Relaxed structures from a DFT study of W at the coincidence interface of Ru(0001) with TiN(001)

They can include metastable forms and reference structures, such as a clean host or a free molecule. Learned potentials proposed many of the starting structures, and made any amorphous part.

A slab (N44Ru95Ti44W), relaxed in r2SCAN with the first 38 atoms held:
184
Lattice="-2.7043 9.368 0 -10.8172 0 0 0 0 32.19" pbc="T T F"
N -4.201 0.799 12.841
Ti -6.295 1.341 12.812
Ti -3.885 2.95 12.849
N -5.932 3.42 12.803
Ti -7.97 3.885 12.824
Ti -5.561 5.494 12.841
N -7.658 6.037 12.838
N -5.207 7.596 12.832
Ti -7.274 8.098 12.827
N -9.36 8.602 12.834
Ti -2.168 0.465 12.855
N -8.354 1.766 12.853
N -1.807 2.53 12.89
N -10.05 4.297 12.887
Ti -1.456 4.745 12.945
N -3.506 5.061 12.86
Ti -9.691 6.379 12.852
N -11.797 6.827 12.91
Ti -3.165 7.312 12.892
Ti -11.395 8.887 12.901
N -2.778 9.357 12.914
Ti -10.409 2.086 12.95
Ru -7.976 2.171 14.945
Ru -5.228 7.061 14.946
Ru -3.906 0.036 14.987
Ru -2.406 2.287 15.001
Ru -9.383 4.516 14.982
Ru -3.836 4.66 14.959
Ru -7.951 6.779 14.987
Ru -9.302 9.159 14.955
Ru -5.298 2.245 15.125
Ru -6.622 4.506 15.125
Ru -3.728 9.281 15.093
Ru -10.725 6.883 15.151
Ru -2.468 6.917 15.277
Ru -12.013 9.252 15.31
Ru -10.657 2.24 15.373
Ru -11.979 4.565 15.367
N -2.115 0.434 6.516
N -6.299 1.29 6.502
N -10.48 2.142 6.518
N -3.836 2.989 6.51
N -8.022 3.845 6.506
N -1.379 4.692 6.52
N -5.558 5.545 6.503
N -9.744 6.399 6.513
N -3.099 7.245 6.52
N -7.282 8.102 6.501
N -11.465 8.956 6.518
Ti -0.028 0.012 6.684
Ti -4.201 0.86 6.661
Ti -8.397 1.716 6.674
Ti -1.743 2.567 6.682
Ti -5.929 3.415 6.655
Ti -10.115 4.267 6.681
Ti -3.462 5.118 6.676
Ti -7.658 5.971 6.661
Ti -11.831 6.822 6.683
Ti -5.185 7.671 6.668
Ti -9.378 8.53 6.667
N -4.208 0.861 8.631
Ti -6.301 1.29 8.649
N -8.392 1.713 8.649
N -5.929 3.417 8.622
Ti -5.556 5.542 8.648
N -7.65 5.972 8.63
N -5.189 7.675 8.641
Ti -7.281 8.1 8.648
N -9.373 8.526 8.639
N -0.027 0.012 8.661
Ti -2.118 0.436 8.664
Ti -10.481 2.136 8.674
N -1.746 2.568 8.664
Ti -3.837 2.987 8.656
Ti -8.022 3.848 8.653
N -10.112 4.267 8.662
Ti -1.377 4.697 8.676
N -3.466 5.121 8.652
Ti -9.741 6.398 8.662
N -11.831 6.823 8.659
Ti -3.099 7.255 8.673
Ti -11.465 8.948 8.671
Ti -4.198 0.841 10.708
Ti -8.397 1.725 10.735
Ti -5.926 3.421 10.7
Ti -3.467 5.105 10.739
Ti -7.655 5.995 10.707
Ti -5.185 7.648 10.725
Ti -9.378 8.551 10.721
Ti -0.03 0.018 10.755
N -2.116 0.431 10.781
N -6.299 1.293 10.754
N -10.481 2.142 10.818
Ti -1.742 2.576 10.769
N -3.837 2.981 10.771
N -8.021 3.852 10.761
Ti -10.118 4.257 10.772
N -1.377 4.691 10.819
N -5.56 5.541 10.761
N -9.742 6.402 10.78
Ti -11.83 6.813 10.754
N -3.097 7.245 10.8
N -7.282 8.102 10.755
N -11.467 8.955 10.802
Ru -5.228 0.674 17.148
Ru -6.584 7.727 17.12
Ru -7.891 0.668 17.222
Ru -2.513 0.669 17.177
Ru -6.586 2.997 17.208
Ru -3.876 3.027 17.186
Ru -7.927 5.329 17.175
Ru -5.229 5.383 17.164
Ru -9.262 7.673 17.159
Ru -3.89 7.701 17.215
Ru -9.244 3.032 17.273
Ru -10.595 5.374 17.3
Ru -2.551 5.352 17.302
Ru -11.973 7.712 17.34
Ru -10.644 0.679 17.357
Ru -1.199 3.007 17.353
Ru -5.225 2.233 19.333
Ru -2.552 2.225 19.349
Ru -6.572 4.576 19.335
Ru -3.903 4.572 19.339
Ru -7.92 6.919 19.323
Ru -5.249 6.921 19.317
Ru -9.268 9.251 19.332
Ru -6.587 9.255 19.311
Ru -7.919 2.227 19.355
Ru -10.625 2.255 19.395
Ru -11.985 4.591 19.392
Ru -9.269 4.581 19.372
Ru -10.615 6.924 19.38
Ru -2.533 6.925 19.374
Ru -11.967 9.269 19.39
Ru -3.9 9.255 19.378
Ru -10.631 0.677 21.504
Ru -7.924 0.675 21.515
Ru -5.222 0.675 21.477
Ru -2.538 0.683 21.499
Ru -9.278 3.019 21.526
Ru -6.573 3.014 21.488
Ru -3.878 3.025 21.508
Ru -1.18 3.006 21.501
Ru -10.63 5.359 21.524
Ru -7.922 5.363 21.488
Ru -5.232 5.366 21.496
Ru -2.533 5.361 21.504
Ru -11.989 7.702 21.515
Ru -9.271 7.704 21.496
Ru -6.576 7.706 21.481
Ru -3.882 7.692 21.491
Ru -7.925 2.241 23.644
Ru -5.228 2.233 23.648
Ru -9.273 4.586 23.645
Ru -6.581 4.571 23.647
Ru -3.884 4.586 23.646
Ru -10.635 6.925 23.643
Ru -7.926 6.918 23.638
Ru -5.243 6.913 23.647
Ru -9.278 9.266 23.646
Ru -6.596 9.253 23.645
Ru -2.526 2.248 23.654
Ru -10.64 2.253 23.66
Ru -11.988 4.569 23.65
Ru -2.514 6.921 23.655
Ru -11.974 9.255 23.655
W -3.88 9.264 23.682
Ru -10.622 0.677 25.708
Ru -7.921 0.671 25.69
Ru -5.233 0.67 25.689
Ru -2.537 0.676 25.71
Ru -9.282 3.037 25.693
Ru -6.576 3.011 25.693
Ru -3.882 3.035 25.692
Ru -1.169 3.015 25.696
Ru -10.641 5.36 25.688
Ru -7.922 5.362 25.69
Ru -5.247 5.352 25.691
Ru -2.506 5.353 25.686
Ru -11.98 7.696 25.696
Ru -9.279 7.697 25.686
Ru -6.584 7.695 25.694
Ru -3.878 7.692 25.708

A slab (N44Ru95Ti44W), relaxed in r2SCAN with the first 38 atoms held:
184
Lattice="-2.7043 9.368 0 -10.8172 0 0 0 0 32.19" pbc="T T F"
N -4.201 0.799 12.841
Ti -6.295 1.341 12.812
Ti -3.885 2.95 12.849
N -5.932 3.42 12.803
Ti -7.97 3.885 12.824
Ti -5.561 5.494 12.841
N -7.658 6.037 12.838
N -5.207 7.596 12.832
Ti -7.274 8.098 12.827
N -9.36 8.602 12.834
Ti -2.168 0.465 12.855
N -8.354 1.766 12.853
N -1.807 2.53 12.89
N -10.05 4.297 12.887
Ti -1.456 4.745 12.945
N -3.506 5.061 12.86
Ti -9.691 6.379 12.852
N -11.797 6.827 12.91
Ti -3.165 7.312 12.892
Ti -11.395 8.887 12.901
N -2.778 9.357 12.914
Ti -10.409 2.086 12.95
Ru -7.976 2.171 14.945
Ru -5.228 7.061 14.946
Ru -3.906 0.036 14.987
Ru -2.406 2.287 15.001
Ru -9.383 4.516 14.982
Ru -3.836 4.66 14.959
Ru -7.951 6.779 14.987
Ru -9.302 9.159 14.955
Ru -5.298 2.245 15.125
Ru -6.622 4.506 15.125
Ru -3.728 9.281 15.093
Ru -10.725 6.883 15.151
Ru -2.468 6.917 15.277
Ru -12.013 9.252 15.31
Ru -10.657 2.24 15.373
Ru -11.979 4.565 15.367
N -2.115 0.434 6.516
N -6.3 1.29 6.502
N -10.48 2.142 6.518
N -3.836 2.989 6.509
N -8.023 3.845 6.506
N -1.379 4.692 6.519
N -5.558 5.545 6.503
N -9.744 6.399 6.513
N -3.099 7.245 6.519
N -7.282 8.102 6.501
N -11.465 8.956 6.518
Ti -0.028 0.013 6.684
Ti -4.201 0.86 6.661
Ti -8.397 1.716 6.674
Ti -1.743 2.568 6.682
Ti -5.929 3.415 6.654
Ti -10.116 4.267 6.68
Ti -3.462 5.119 6.676
Ti -7.658 5.971 6.66
Ti -11.831 6.823 6.683
Ti -5.185 7.672 6.668
Ti -9.378 8.53 6.667
N -4.208 0.861 8.631
Ti -6.301 1.29 8.649
N -8.392 1.713 8.649
N -5.929 3.417 8.622
Ti -5.556 5.543 8.648
N -7.65 5.972 8.63
N -5.189 7.675 8.641
Ti -7.281 8.1 8.648
N -9.373 8.527 8.64
N -0.027 0.012 8.661
Ti -2.118 0.436 8.665
Ti -10.481 2.137 8.674
N -1.746 2.568 8.664
Ti -3.837 2.987 8.656
Ti -8.022 3.848 8.653
N -10.112 4.267 8.662
Ti -1.377 4.698 8.676
N -3.466 5.122 8.652
Ti -9.741 6.398 8.662
N -11.831 6.823 8.659
Ti -3.099 7.254 8.673
Ti -11.465 8.948 8.671
Ti -4.198 0.841 10.709
Ti -8.398 1.725 10.736
Ti -5.926 3.421 10.7
Ti -3.467 5.105 10.739
Ti -7.655 5.995 10.707
Ti -5.185 7.648 10.724
Ti -9.379 8.552 10.721
Ti -0.029 0.018 10.755
N -2.116 0.432 10.781
N -6.299 1.293 10.754
N -10.481 2.142 10.818
Ti -1.742 2.576 10.769
N -3.837 2.981 10.771
N -8.021 3.852 10.761
Ti -10.118 4.257 10.772
N -1.377 4.691 10.819
N -5.56 5.541 10.761
N -9.743 6.402 10.78
Ti -11.83 6.813 10.754
N -3.097 7.245 10.8
N -7.282 8.102 10.755
N -11.467 8.955 10.802
Ru -6.585 7.727 17.113
Ru -7.892 0.668 17.227
Ru -5.226 0.675 17.151
Ru -2.515 0.673 17.176
Ru -6.586 2.997 17.206
Ru -3.876 3.026 17.188
Ru -7.926 5.33 17.176
Ru -5.229 5.386 17.166
Ru -9.262 7.673 17.157
Ru -3.892 7.699 17.212
Ru -9.245 3.032 17.276
Ru -10.596 5.375 17.299
Ru -2.55 5.353 17.303
Ru -11.974 7.712 17.34
Ru -10.642 0.681 17.358
Ru -1.201 3.009 17.354
Ru -5.224 2.234 19.337
Ru -6.57 4.579 19.335
Ru -3.902 4.572 19.343
Ru -7.919 6.92 19.323
Ru -5.244 6.921 19.324
Ru -9.265 9.251 19.331
Ru -6.583 9.26 19.317
Ru -7.919 2.229 19.355
Ru -2.554 2.223 19.355
Ru -10.623 2.253 19.401
Ru -11.984 4.594 19.391
Ru -9.268 4.581 19.37
Ru -10.616 6.925 19.378
Ru -2.538 6.926 19.379
Ru -11.969 9.273 19.396
Ru -3.9 9.255 19.364
Ru -10.64 0.675 21.512
Ru -7.918 0.682 21.506
Ru -5.222 0.678 21.479
Ru -2.528 0.687 21.499
Ru -9.269 3.016 21.518
Ru -6.574 3.019 21.489
Ru -3.876 3.022 21.511
Ru -1.186 3.015 21.497
Ru -10.63 5.359 21.52
Ru -7.921 5.366 21.489
Ru -5.228 5.363 21.5
Ru -2.532 5.364 21.504
Ru -11.989 7.695 21.511
Ru -9.271 7.704 21.491
Ru -6.579 7.706 21.48
Ru -3.877 7.702 21.493
Ru -9.274 4.581 23.638
Ru -6.581 4.577 23.645
Ru -3.875 4.581 23.648
Ru -10.629 6.921 23.642
Ru -7.927 6.927 23.635
Ru -5.23 6.92 23.633
Ru -9.278 9.264 23.634
Ru -6.581 9.258 23.633
Ru -10.636 2.241 23.657
Ru -7.923 2.24 23.651
Ru -5.228 2.235 23.651
Ru -2.526 2.238 23.659
Ru -11.992 4.583 23.652
Ru -2.527 6.926 23.659
Ru -11.984 9.268 23.652
Ru -3.878 9.265 23.653
W -10.634 0.676 25.683
Ru -7.9 0.681 25.7
Ru -5.223 0.678 25.691
Ru -2.554 0.685 25.701
Ru -9.259 3.038 25.703
Ru -6.587 3.025 25.698
Ru -3.867 3.01 25.701
Ru -1.189 3.023 25.703
Ru -10.633 5.354 25.687
Ru -7.923 5.359 25.688
Ru -5.232 5.364 25.69
Ru -2.524 5.371 25.699
Ru -11.976 7.686 25.698
Ru -9.289 7.706 25.681
Ru -6.567 7.694 25.681
Ru -3.885 7.678 25.699

A slab (N44Ru96Ti44W), relaxed in r2SCAN with the first 38 atoms held:
185
Lattice="-2.7043 9.368 0 -10.8172 0 0 0 0 32.19" pbc="T T F"
N -4.201 0.799 12.841
Ti -6.295 1.341 12.812
Ti -3.885 2.95 12.849
N -5.932 3.42 12.803
Ti -7.97 3.885 12.824
Ti -5.561 5.494 12.841
N -7.658 6.037 12.838
N -5.207 7.596 12.832
Ti -7.274 8.098 12.827
N -9.36 8.602 12.834
Ti -2.168 0.465 12.855
N -8.354 1.766 12.853
N -1.807 2.53 12.89
N -10.05 4.297 12.887
Ti -1.456 4.745 12.945
N -3.506 5.061 12.86
Ti -9.691 6.379 12.852
N -11.797 6.827 12.91
Ti -3.165 7.312 12.892
Ti -11.395 8.887 12.901
N -2.778 9.357 12.914
Ti -10.409 2.086 12.95
Ru -7.976 2.171 14.945
Ru -5.228 7.061 14.946
Ru -3.906 0.036 14.987
Ru -2.406 2.287 15.001
Ru -9.383 4.516 14.982
Ru -3.836 4.66 14.959
Ru -7.951 6.779 14.987
Ru -9.302 9.159 14.955
Ru -5.298 2.245 15.125
Ru -6.622 4.506 15.125
Ru -3.728 9.281 15.093
Ru -10.725 6.883 15.151
Ru -2.468 6.917 15.277
Ru -12.013 9.252 15.31
Ru -10.657 2.24 15.373
Ru -11.979 4.565 15.367
W -5.076 2.136 5.06
N -6.373 1.249 6.131
N -3.829 2.984 6.306
N -2.041 0.368 6.539
N -10.479 2.144 6.506
N -8.084 3.914 6.524
N -1.377 4.699 6.51
N -5.581 5.615 6.521
N -9.757 6.417 6.513
N -3.086 7.229 6.523
N -7.255 8.051 6.516
N -11.474 8.944 6.519
Ti -4.009 0.605 6.624
Ti -8.47 1.699 6.642
Ti -6.095 3.701 6.614
Ti -9.427 8.488 6.646
Ti -1.673 2.576 6.655
Ti -10.126 4.306 6.69
Ti -3.422 5.162 6.66
Ti -7.711 6.053 6.687
Ti -11.831 6.822 6.697
Ti -5.133 7.6 6.697
Ti -2.719 9.342 6.7
N -4.201 0.856 8.618
Ti -6.296 1.3 8.643
N -8.389 1.72 8.63
N -1.746 2.559 8.645
Ti -3.845 2.981 8.588
N -5.94 3.421 8.609
N -3.468 5.112 8.643
N -9.372 8.538 8.631
N -0.015 0.003 8.674
Ti -2.1 0.448 8.693
Ti -10.475 2.138 8.674
Ti -8.043 3.839 8.672
N -10.123 4.278 8.671
Ti -1.392 4.668 8.679
Ti -5.553 5.54 8.682
N -7.663 5.981 8.653
Ti -9.75 6.42 8.683
N -11.831 6.823 8.669
Ti -3.09 7.233 8.696
N -5.178 7.669 8.667
Ti -7.288 8.104 8.678
Ti -11.447 8.978 8.678
Ti -4.196 0.841 10.708
N -6.296 1.298 10.72
Ti -8.399 1.725 10.726
N -3.84 2.977 10.737
Ti -5.921 3.424 10.698
Ti -3.462 5.098 10.732
Ti -7.66 6.002 10.718
Ti -5.179 7.642 10.738
Ti -9.382 8.554 10.714
Ti -0.027 0.019 10.764
N -2.115 0.429 10.786
N -10.481 2.143 10.816
Ti -1.744 2.58 10.76
N -8.02 3.854 10.763
Ti -10.122 4.256 10.778
N -1.377 4.693 10.82
N -5.56 5.538 10.771
N -9.745 6.403 10.789
Ti -11.832 6.811 10.76
N -3.094 7.244 10.81
N -7.281 8.107 10.764
N -11.468 8.954 10.805
Ru -6.584 7.726 17.115
Ru -7.893 0.668 17.226
Ru -5.226 0.674 17.151
Ru -2.515 0.67 17.174
Ru -6.586 2.995 17.206
Ru -3.875 3.024 17.19
Ru -7.926 5.328 17.176
Ru -5.229 5.384 17.167
Ru -9.262 7.671 17.159
Ru -3.892 7.698 17.212
Ru -9.245 3.029 17.276
Ru -10.596 5.373 17.3
Ru -2.55 5.352 17.304
Ru -11.974 7.711 17.338
Ru -10.641 0.678 17.354
Ru -1.2 3.007 17.352
Ru -5.224 2.23 19.335
Ru -6.57 4.577 19.334
Ru -3.901 4.57 19.341
Ru -7.918 6.917 19.322
Ru -5.244 6.921 19.325
Ru -9.266 9.248 19.332
Ru -6.582 9.256 19.319
Ru -10.622 2.249 19.401
Ru -7.92 2.226 19.357
Ru -2.553 2.22 19.356
Ru -11.983 4.59 19.391
Ru -9.269 4.577 19.371
Ru -10.616 6.923 19.379
Ru -2.536 6.923 19.381
Ru -11.969 9.271 19.397
Ru -3.898 9.253 19.364
Ru -10.638 0.67 21.511
Ru -7.919 0.672 21.513
Ru -5.222 0.672 21.478
Ru -2.527 0.675 21.505
Ru -9.274 3.015 21.526
Ru -6.571 3.016 21.485
Ru -3.877 3.018 21.505
Ru -1.178 3.013 21.503
Ru -10.629 5.357 21.522
Ru -7.921 5.36 21.488
Ru -5.228 5.362 21.496
Ru -2.53 5.357 21.501
Ru -11.983 7.696 21.518
Ru -9.269 7.7 21.493
Ru -6.578 7.701 21.482
Ru -3.881 7.7 21.499
Ru -10.634 2.235 23.65
Ru -7.922 2.234 23.641
Ru -5.227 2.23 23.643
Ru -2.525 2.234 23.644
Ru -9.274 4.578 23.644
Ru -6.577 4.575 23.644
Ru -3.877 4.576 23.64
Ru -10.627 6.92 23.646
Ru -7.926 6.918 23.639
Ru -5.229 6.917 23.638
Ru -2.526 6.918 23.648
Ru -11.983 9.261 23.647
Ru -9.276 9.259 23.639
Ru -6.581 9.256 23.637
Ru -3.878 9.259 23.645
Ru -11.988 4.575 23.65
Ru -10.63 0.668 25.685
Ru -7.926 0.67 25.687
Ru -5.22 0.67 25.686
Ru -2.526 0.673 25.687
Ru -9.28 3.014 25.69
Ru -6.573 3.013 25.686
Ru -3.878 3.012 25.688
Ru -1.166 3.011 25.686
Ru -10.635 5.356 25.689
Ru -7.924 5.355 25.687
Ru -5.228 5.354 25.688
Ru -2.519 5.357 25.685
Ru -11.984 7.694 25.686
Ru -9.276 7.696 25.687
Ru -6.575 7.696 25.686
Ru -3.875 7.7 25.685

A slab (N44Ru96Ti44W), relaxed in r2SCAN with the first 38 atoms held:
185
Lattice="-2.7043 9.368 0 -10.8172 0 0 0 0 32.19" pbc="T T F"
N -4.201 0.799 12.841
Ti -6.295 1.341 12.812
Ti -3.885 2.95 12.849
N -5.932 3.42 12.803
Ti -7.97 3.885 12.824
Ti -5.561 5.494 12.841
N -7.658 6.037 12.838
N -5.207 7.596 12.832
Ti -7.274 8.098 12.827
N -9.36 8.602 12.834
Ti -2.168 0.465 12.855
N -8.354 1.766 12.853
N -1.807 2.53 12.89
N -10.05 4.297 12.887
Ti -1.456 4.745 12.945
N -3.506 5.061 12.86
Ti -9.691 6.379 12.852
N -11.797 6.827 12.91
Ti -3.165 7.312 12.892
Ti -11.395 8.887 12.901
N -2.778 9.357 12.914
Ti -10.409 2.086 12.95
Ru -7.976 2.171 14.945
Ru -5.228 7.061 14.946
Ru -3.906 0.036 14.987
Ru -2.406 2.287 15.001
Ru -9.383 4.516 14.982
Ru -3.836 4.66 14.959
Ru -7.951 6.779 14.987
Ru -9.302 9.159 14.955
Ru -5.298 2.245 15.125
Ru -6.622 4.506 15.125
Ru -3.728 9.281 15.093
Ru -10.725 6.883 15.151
Ru -2.468 6.917 15.277
Ru -12.013 9.252 15.31
Ru -10.657 2.24 15.373
Ru -11.979 4.565 15.367
W -5.556 5.543 4.819
N -2.111 0.427 6.515
N -6.301 1.298 6.5
N -10.479 2.142 6.521
N -3.802 2.941 6.546
N -8.065 3.811 6.543
N -1.38 4.693 6.513
N -9.74 6.398 6.507
N -7.314 8.151 6.533
N -11.464 8.956 6.521
Ti -5.923 3.381 6.553
Ti -3.43 5.097 6.568
Ti -7.688 5.996 6.554
N -3.057 7.279 6.554
Ti -5.185 7.709 6.567
Ti -0.014 0.016 6.691
Ti -4.201 0.859 6.674
Ti -8.409 1.715 6.681
Ti -1.739 2.554 6.69
Ti -10.118 4.247 6.683
N -5.557 5.547 6.673
Ti -11.826 6.844 6.684
Ti -9.379 8.545 6.674
N -4.207 0.861 8.635
N -5.927 3.411 8.616
Ti -8.004 3.871 8.644
N -3.459 5.119 8.645
Ti -5.556 5.542 8.594
N -7.657 5.977 8.624
N -5.188 7.679 8.635
Ti -7.272 8.071 8.647
N -9.372 8.528 8.643
N -0.025 0.01 8.665
Ti -2.114 0.432 8.67
Ti -6.303 1.298 8.654
N -8.392 1.716 8.653
Ti -10.48 2.139 8.682
N -1.746 2.568 8.667
Ti -3.843 3.014 8.657
N -10.108 4.266 8.663
Ti -1.376 4.701 8.673
Ti -9.741 6.397 8.658
N -11.833 6.824 8.659
Ti -3.114 7.236 8.662
Ti -11.464 8.943 8.68
Ti -4.199 0.841 10.707
Ti -8.395 1.723 10.735
Ti -5.924 3.416 10.722
N -5.557 5.542 10.748
Ti -7.657 5.995 10.735
Ti -5.185 7.657 10.75
Ti -9.374 8.552 10.719
Ti -0.031 0.02 10.755
N -2.116 0.424 10.779
N -6.297 1.301 10.752
N -10.479 2.143 10.821
Ti -1.744 2.574 10.765
N -3.838 2.983 10.77
N -8.017 3.854 10.759
Ti -10.119 4.256 10.769
N -1.381 4.694 10.813
Ti -3.457 5.106 10.769
N -9.735 6.399 10.776
Ti -11.827 6.816 10.751
N -3.097 7.243 10.799
N -7.28 8.101 10.756
N -11.467 8.955 10.806
Ru -6.584 7.726 17.115
Ru -7.893 0.668 17.226
Ru -5.226 0.674 17.151
Ru -2.515 0.671 17.174
Ru -6.586 2.997 17.204
Ru -3.875 3.025 17.189
Ru -7.926 5.329 17.175
Ru -5.229 5.385 17.169
Ru -9.262 7.672 17.159
Ru -3.893 7.699 17.211
Ru -9.244 3.029 17.275
Ru -10.595 5.374 17.299
Ru -2.55 5.354 17.303
Ru -11.975 7.712 17.338
Ru -10.642 0.678 17.354
Ru -1.2 3.008 17.352
Ru -5.224 2.231 19.334
Ru -6.571 4.578 19.335
Ru -3.901 4.571 19.341
Ru -7.918 6.918 19.323
Ru -5.244 6.922 19.326
Ru -9.266 9.25 19.331
Ru -6.582 9.258 19.32
Ru -7.919 2.227 19.356
Ru -2.553 2.221 19.356
Ru -10.622 2.251 19.401
Ru -11.983 4.59 19.391
Ru -9.269 4.578 19.37
Ru -10.617 6.924 19.378
Ru -2.536 6.924 19.383
Ru -11.97 9.272 19.397
Ru -3.898 9.254 19.364
Ru -10.639 0.672 21.511
Ru -7.919 0.674 21.513
Ru -5.223 0.674 21.478
Ru -2.527 0.676 21.505
Ru -9.275 3.016 21.525
Ru -6.572 3.018 21.485
Ru -3.878 3.02 21.505
Ru -1.178 3.015 21.503
Ru -10.629 5.359 21.522
Ru -7.922 5.362 21.488
Ru -5.229 5.363 21.497
Ru -2.53 5.358 21.502
Ru -11.984 7.698 21.518
Ru -9.27 7.701 21.494
Ru -6.579 7.703 21.483
Ru -3.882 7.702 21.5
Ru -10.635 2.237 23.65
Ru -7.923 2.237 23.64
Ru -5.228 2.232 23.644
Ru -2.526 2.236 23.645
Ru -9.275 4.58 23.643
Ru -6.578 4.577 23.644
Ru -3.878 4.578 23.64
Ru -10.628 6.922 23.646
Ru -7.927 6.92 23.639
Ru -5.23 6.919 23.637
Ru -2.526 6.92 23.648
Ru -11.984 9.264 23.647
Ru -9.277 9.261 23.639
Ru -6.582 9.259 23.637
Ru -3.879 9.261 23.645
Ru -11.989 4.578 23.65
Ru -10.631 0.67 25.686
Ru -7.927 0.673 25.687
Ru -5.222 0.673 25.686
Ru -2.528 0.675 25.687
Ru -9.282 3.016 25.69
Ru -6.573 3.015 25.686
Ru -3.879 3.015 25.688
Ru -1.167 3.013 25.686
Ru -10.636 5.359 25.689
Ru -7.925 5.358 25.687
Ru -5.229 5.356 25.688
Ru -2.52 5.359 25.685
Ru -11.986 7.697 25.686
Ru -9.277 7.697 25.687
Ru -6.576 7.698 25.686
Ru -3.876 7.703 25.685

A slab (N44Ru96Ti44W, net moment 1.1 μB), relaxed in r2SCAN with the first 38 atoms held:
185
Lattice="-2.7043 9.368 0 -10.8172 0 0 0 0 32.19" pbc="T T F"
N -4.201 0.799 12.841
Ti -6.295 1.341 12.812
Ti -3.885 2.95 12.849
N -5.932 3.42 12.803
Ti -7.97 3.885 12.824
Ti -5.561 5.494 12.841
N -7.658 6.037 12.838
N -5.207 7.596 12.832
Ti -7.274 8.098 12.827
N -9.36 8.602 12.834
Ti -2.168 0.465 12.855
N -8.354 1.766 12.853
N -1.807 2.53 12.89
N -10.05 4.297 12.887
Ti -1.456 4.745 12.945
N -3.506 5.061 12.86
Ti -9.691 6.379 12.852
N -11.797 6.827 12.91
Ti -3.165 7.312 12.892
Ti -11.395 8.887 12.901
N -2.778 9.357 12.914
Ti -10.409 2.086 12.95
Ru -7.976 2.171 14.945
Ru -5.228 7.061 14.946
Ru -3.906 0.036 14.987
Ru -2.406 2.287 15.001
Ru -9.383 4.516 14.982
Ru -3.836 4.66 14.959
Ru -7.951 6.779 14.987
Ru -9.302 9.159 14.955
Ru -5.298 2.245 15.125
Ru -6.622 4.506 15.125
Ru -3.728 9.281 15.093
Ru -10.725 6.883 15.151
Ru -2.468 6.917 15.277
Ru -12.013 9.252 15.31
Ru -10.657 2.24 15.373
Ru -11.979 4.565 15.367
W -5.563 5.543 4.778
N -2.11 0.433 6.511
N -6.302 1.291 6.497
N -10.477 2.14 6.523
N -3.812 2.956 6.539
N -8.051 3.821 6.533
N -1.374 4.689 6.512
N -9.747 6.403 6.506
N -3.072 7.267 6.544
N -7.305 8.137 6.529
N -11.467 8.958 6.522
Ti -5.924 3.331 6.573
Ti -3.387 5.082 6.59
N -5.557 5.546 6.627
Ti -7.732 6.01 6.574
Ti -5.184 7.757 6.587
Ti -0.009 0.015 6.69
Ti -4.201 0.859 6.674
Ti -8.413 1.715 6.68
Ti -1.741 2.541 6.69
Ti -10.125 4.241 6.682
Ti -11.819 6.85 6.684
Ti -9.378 8.556 6.675
N -4.208 0.861 8.636
N -5.926 3.411 8.615
Ti -8.005 3.871 8.644
N -3.46 5.118 8.645
Ti -5.557 5.543 8.579
N -7.657 5.977 8.624
N -5.189 7.68 8.635
N -9.373 8.528 8.644
N -0.024 0.01 8.665
Ti -2.111 0.431 8.675
Ti -6.307 1.298 8.66
N -8.393 1.716 8.653
Ti -10.478 2.139 8.685
N -1.745 2.567 8.668
Ti -3.841 3.011 8.663
N -10.109 4.265 8.664
Ti -1.375 4.702 8.675
Ti -9.742 6.395 8.66
N -11.832 6.824 8.659
Ti -3.114 7.236 8.663
Ti -7.274 8.074 8.653
Ti -11.466 8.943 8.683
Ti -4.198 0.841 10.708
Ti -8.395 1.724 10.736
Ti -5.925 3.422 10.715
N -5.558 5.542 10.745
Ti -7.654 5.994 10.726
Ti -5.185 7.651 10.741
Ti -9.374 8.552 10.72
Ti -0.031 0.019 10.757
N -2.117 0.425 10.78
N -6.297 1.3 10.754
N -10.48 2.142 10.822
Ti -1.744 2.575 10.767
N -3.838 2.982 10.772
N -8.018 3.853 10.759
Ti -10.118 4.256 10.77
N -1.38 4.693 10.814
Ti -3.461 5.107 10.759
N -9.737 6.4 10.776
Ti -11.829 6.815 10.752
N -3.097 7.244 10.799
N -7.28 8.102 10.757
N -11.467 8.955 10.807
Ru -6.583 7.725 17.114
Ru -7.892 0.666 17.225
Ru -5.225 0.673 17.15
Ru -2.514 0.669 17.174
Ru -6.585 2.996 17.205
Ru -3.874 3.024 17.189
Ru -7.925 5.328 17.175
Ru -5.228 5.383 17.168
Ru -9.261 7.671 17.159
Ru -3.892 7.697 17.212
Ru -9.243 3.028 17.275
Ru -10.594 5.372 17.299
Ru -2.549 5.352 17.303
Ru -11.974 7.71 17.338
Ru -10.641 0.677 17.354
Ru -1.199 3.006 17.352
Ru -5.222 2.228 19.334
Ru -6.568 4.575 19.335
Ru -3.899 4.568 19.341
Ru -7.916 6.915 19.322
Ru -5.242 6.919 19.326
Ru -9.264 9.247 19.331
Ru -6.58 9.255 19.319
Ru -10.62 2.248 19.401
Ru -7.917 2.224 19.356
Ru -2.551 2.218 19.356
Ru -11.981 4.588 19.391
Ru -9.267 4.575 19.37
Ru -10.615 6.921 19.378
Ru -2.534 6.922 19.382
Ru -11.968 9.269 19.397
Ru -3.896 9.251 19.364
Ru -10.636 0.668 21.511
Ru -7.916 0.669 21.513
Ru -5.22 0.67 21.478
Ru -2.524 0.672 21.505
Ru -9.272 3.012 21.525
Ru -6.57 3.014 21.485
Ru -3.875 3.016 21.505
Ru -1.175 3.01 21.503
Ru -10.626 5.355 21.521
Ru -7.919 5.358 21.488
Ru -5.226 5.359 21.497
Ru -2.527 5.354 21.501
Ru -11.981 7.694 21.518
Ru -9.267 7.697 21.493
Ru -6.576 7.699 21.482
Ru -3.879 7.698 21.499
Ru -10.631 2.232 23.649
Ru -7.919 2.232 23.64
Ru -5.224 2.227 23.643
Ru -2.523 2.231 23.644
Ru -11.985 4.573 23.65
Ru -9.272 4.575 23.643
Ru -6.574 4.572 23.644
Ru -3.874 4.573 23.639
Ru -10.624 6.917 23.646
Ru -7.924 6.915 23.638
Ru -5.226 6.914 23.637
Ru -2.523 6.915 23.648
Ru -11.981 9.259 23.647
Ru -9.273 9.256 23.638
Ru -6.578 9.254 23.636
Ru -3.875 9.256 23.645
Ru -10.628 0.664 25.685
Ru -7.923 0.667 25.687
Ru -5.218 0.667 25.685
Ru -2.524 0.67 25.687
Ru -9.278 3.011 25.689
Ru -6.569 3.01 25.686
Ru -3.875 3.01 25.687
Ru -1.163 3.008 25.686
Ru -10.632 5.353 25.689
Ru -7.921 5.352 25.686
Ru -5.226 5.35 25.688
Ru -2.516 5.354 25.685
Ru -11.982 7.691 25.686
Ru -9.274 7.692 25.687
Ru -6.572 7.692 25.686
Ru -3.872 7.697 25.685
